Relaxed structures: Fm-3m RbI(100) on P21/c Ba2TiO4(10-1)

6 cells of RbI(100) on 2 of Ba2TiO4(10-1), with [011] along [101]; the film is strained by +1.5% and −1.4% in the plane and +0.2% along its normal. The learned potential PET-MAD placed the film on the substrate, for up to three pairs of terminations. DFT then relaxed up to 6 Å on each side of the interface, with the rest of the substrate held and the rest of the film rigid, and the same atoms of each slab alone.

The interface (48 Ba, 30 I, 96 O, 30 Rb and 24 Ti atoms), relaxed in r2SCAN+rVV10:
228
Lattice="0 10.497 0 -15.3073 0 0 0 0 48" pbc="T T F"
O -14.371 0.413 6.585
O -6.717 0.413 6.585
O -10.48 2.398 6.701
O -2.826 2.398 6.701
Ba -13.116 2.599 7.063
Ba -5.462 2.599 7.063
O -11.605 9.778 7.306
O -3.951 9.778 7.306
Ba -9.259 0.283 7.529
Ba -1.606 0.283 7.529
O -7.753 3.457 7.742
O -0.099 3.457 7.742
O -10.036 5.269 7.71
O -2.382 5.269 7.71
Ti -9.591 3.523 7.787
Ti -1.937 3.523 7.787
Ti -13.337 10.087 7.799
Ti -5.683 10.087 7.799
Ba -11.509 7.308 7.997
Ba -3.855 7.308 7.997
Ba -15.289 6.218 8.233
Ba -7.635 6.218 8.233
O -13.995 8.497 8.371
O -6.342 8.497 8.371
O -13.379 0.828 9.165
O -5.725 0.828 9.165
O -12.909 5.77 9.426
O -5.256 5.77 9.426
O -10.011 2.916 9.455
O -2.357 2.916 9.455
O -9.415 7.609 9.492
O -1.762 7.609 9.492
O -9.089 10.436 10.338
O -1.435 10.436 10.338
Ba -15.288 2.288 10.627
Ba -7.634 2.288 10.627
O -7.744 5.057 10.652
O -0.09 5.057 10.652
Ba -10.323 5.149 10.798
Ba -2.669 5.149 10.798
Ti -9.772 8.811 10.806
Ti -2.119 8.811 10.806
Ba -11.497 1.307 11.008
Ba -3.844 1.307 11.008
Ti -13.635 5.25 10.995
Ti -5.981 5.25 10.995
Ba -14.102 8.904 10.995
O -11.55 8.923 11.011
Ba -6.449 8.904 10.995
O -3.896 8.923 11.011
O -12.868 3.667 11.441
O -5.215 3.667 11.441
O -13.275 6.476 12.292
O -5.622 6.476 12.292
O -13.966 0.73 12.425
O -6.312 0.73 12.425
O -8.995 8.313 12.39
O -1.341 8.313 12.39
O -9.686 2.567 12.524
O -2.032 2.567 12.524
O -10.098 5.358 13.465
O -2.444 5.358 13.465
O -11.397 0.063 13.722
O -3.744 0.063 13.722
Ba -8.859 0.152 13.828
Ba -1.205 0.152 13.828
Ba -11.477 7.769 13.784
Ba -3.823 7.769 13.784
Ti -9.341 3.741 13.868
Ti -1.687 3.741 13.868
Ti -13.168 0.236 13.99
Ti -5.514 0.236 13.99
Ba -12.686 3.825 14.03
Ba -5.032 3.825 14.03
O -15.224 3.913 14.136
O -7.57 3.913 14.136
Ba -15.304 6.705 14.075
Ba -7.65 6.705 14.075
O -13.925 9.116 14.394
O -6.271 9.116 14.394
O -13.512 1.409 15.334
O -5.859 1.409 15.334
O -10.139 3.247 15.433
O -2.486 3.247 15.433
O -12.822 6.16 15.468
O -5.168 6.16 15.468
O -9.448 7.997 15.566
O -1.795 7.997 15.566
O -9.036 0.291 16.507
O -1.383 0.291 16.507
Ba -7.657 2.702 16.826
Ba -0.004 2.702 16.826
O -7.737 5.494 16.764
O -0.083 5.494 16.764
Ba -10.275 5.582 16.87
Ba -2.622 5.582 16.87
Ti -9.793 9.171 16.91
Ti -2.139 9.171 16.91
Ti -13.62 5.666 17.032
Ti -5.966 5.666 17.032
Ba -11.484 1.638 17.117
Ba -3.83 1.638 17.117
Ba -14.102 9.255 17.073
Ba -6.448 9.255 17.073
O -11.564 9.344 17.179
O -3.91 9.344 17.179
O -12.863 4.049 17.436
O -5.209 4.049 17.436
O -13.275 6.84 18.377
O -5.622 6.84 18.377
O -13.966 1.093 18.51
O -6.312 1.093 18.51
O -8.995 8.677 18.475
O -1.341 8.677 18.475
O -9.686 2.931 18.608
O -2.032 2.931 18.608
O -10.074 5.732 19.474
O -2.413 5.729 19.482
O -11.41 0.474 19.762
O -3.776 0.454 19.833
Ba -11.467 8.133 19.842
Ba -8.857 0.501 19.874
Ba -1.215 0.493 19.869
Ti -9.334 4.137 19.941
Ti -1.665 4.126 19.926
Ba -3.829 8.114 19.871
Ti -13.159 0.631 20.073
Ti -5.532 0.618 20.107
Ba -4.967 4.233 20.088
Ba -12.63 4.299 20.104
O -15.197 4.265 20.166
Ba -7.647 7.089 20.221
Ba -0.016 7.071 20.179
O -7.568 4.301 20.251
O -13.884 9.489 20.454
O -6.244 9.498 20.576
O -13.459 1.815 21.448
O -5.823 1.857 21.424
O -5.212 6.414 21.444
O -2.388 3.617 21.518
O -10.065 3.697 21.552
O -12.771 6.514 21.567
O -1.915 8.506 21.647
O -9.544 8.596 21.581
O -1.227 0.738 22.469
O -8.981 0.883 22.521
Ba -0.027 3.104 22.723
Ba -7.621 3.152 22.725
O -0.031 5.849 22.744
O -7.593 6.044 23.026
Ti -2.064 9.715 23.031
Ti -9.772 9.798 22.951
Ba -3.779 2.111 23.06
Ba -11.47 2.205 23.08
Ti -13.566 5.984 23.135
Ti -5.753 5.964 23.128
Ba -13.964 9.395 23.069
O -11.534 10.11 23.24
Ba -6.299 9.237 23.325
Ba -2.334 6.541 23.435
O -5.239 4.252 23.451
Ba -10.012 6.668 23.492
O -3.806 10.069 23.466
O -13.047 4.275 23.566
O -4.891 7.159 24.159
O -13.257 7.279 24.32
O -8.929 8.903 24.26
O -1.184 8.872 24.337
I -6.488 1.404 25.896
I -1.533 2.07 26.017
Rb -3.667 9.153 26.231
Rb -13.903 4.391 26.45
Rb -4.484 4.415 26.419
Rb -14.315 8.666 26.544
I -11.684 1.596 26.646
I -1.585 6.292 26.942
Rb -9.191 9.503 26.855
I -11.164 6.541 26.971
I -6.832 6.902 27.021
Rb -8.851 3.953 27.131
Rb -1.457 1.566 30.098
I -14.273 9.313 30.245
I -3.944 9.388 30.221
I -14.201 4.143 30.3
I -4.12 4.068 30.266
Rb -6.511 1.394 30.403
Rb -11.76 1.473 30.373
I -9.079 4.001 30.548
Rb -11.629 6.725 30.467
Rb -1.528 6.673 30.452
Rb -6.565 6.794 30.48
I -9.152 9.432 30.475
I -11.682 1.476 34.037
I -6.58 1.476 34.037
I -1.477 1.476 34.037
Rb -14.233 4.1 34.037
Rb -9.131 4.1 34.037
Rb -4.028 4.1 34.037
I -11.682 6.724 34.037
I -6.58 6.724 34.037
I -1.477 6.724 34.037
Rb -14.233 9.349 34.037
Rb -9.131 9.349 34.037
Rb -4.028 9.349 34.037
Rb -11.671 1.486 37.707
Rb -6.569 1.486 37.707
Rb -1.466 1.486 37.707
I -14.238 4.102 37.7
I -9.136 4.102 37.7
I -4.034 4.102 37.7
Rb -11.671 6.735 37.707
Rb -6.569 6.735 37.707
Rb -1.466 6.735 37.707
I -14.238 9.351 37.7
I -9.136 9.351 37.7
I -4.034 9.351 37.7
I -11.683 1.48 41.375
I -6.58 1.48 41.375
I -1.478 1.48 41.375
Rb -14.232 4.105 41.351
Rb -9.13 4.105 41.351
Rb -4.027 4.105 41.351
I -11.683 6.729 41.375
I -6.58 6.729 41.375
I -1.478 6.729 41.375
Rb -14.232 9.354 41.351
Rb -9.13 9.354 41.351
Rb -4.027 9.354 41.351

The strained slab of Fm-3m RbI(100) alone (30 I and 30 Rb atoms), relaxed in r2SCAN+rVV10:
60
Lattice="0 10.497 0 -15.3073 0 0 0 0 28" pbc="T T F"
I -11.673 1.501 6.669
I -6.579 1.493 6.66
I -1.471 1.494 6.669
Rb -14.234 4.116 6.705
Rb -9.117 4.118 6.721
Rb -4.023 4.11 6.705
I -11.684 6.742 6.658
I -6.57 6.746 6.663
I -1.475 6.746 6.662
Rb -14.223 9.365 6.706
Rb -9.127 9.361 6.696
Rb -4.021 9.364 6.707
Rb -11.692 1.467 10.336
Rb -6.591 1.467 10.334
Rb -1.482 1.467 10.342
I -14.242 4.095 10.349
I -4.04 4.093 10.349
Rb -11.689 6.717 10.334
Rb -6.587 6.719 10.335
Rb -1.487 6.715 10.335
I -14.244 9.342 10.347
I -9.142 9.343 10.344
I -9.14 4.096 10.353
I -4.039 9.345 10.35
I -11.695 1.454 14.004
I -6.592 1.454 14.004
I -1.49 1.454 14.004
Rb -14.246 4.078 14.004
Rb -9.143 4.078 14.004
Rb -4.041 4.078 14.004
I -11.695 6.703 14.004
I -6.592 6.703 14.004
I -1.49 6.703 14.004
Rb -14.246 9.327 14.004
Rb -9.143 9.327 14.004
Rb -4.041 9.327 14.004
Rb -11.684 1.464 17.674
Rb -6.582 1.464 17.674
Rb -1.479 1.464 17.674
I -14.251 4.081 17.667
I -9.149 4.081 17.667
I -4.046 4.081 17.667
Rb -11.684 6.713 17.674
Rb -6.582 6.713 17.674
Rb -1.479 6.713 17.674
I -14.251 9.329 17.667
I -9.149 9.329 17.667
I -4.046 9.329 17.667
I -11.695 1.459 21.342
I -6.593 1.459 21.342
I -1.49 1.459 21.342
Rb -14.245 4.083 21.318
Rb -9.142 4.083 21.318
Rb -4.04 4.083 21.318
I -11.695 6.707 21.342
I -6.593 6.707 21.342
I -1.49 6.707 21.342
Rb -14.245 9.332 21.318
Rb -9.142 9.332 21.318
Rb -4.04 9.332 21.318
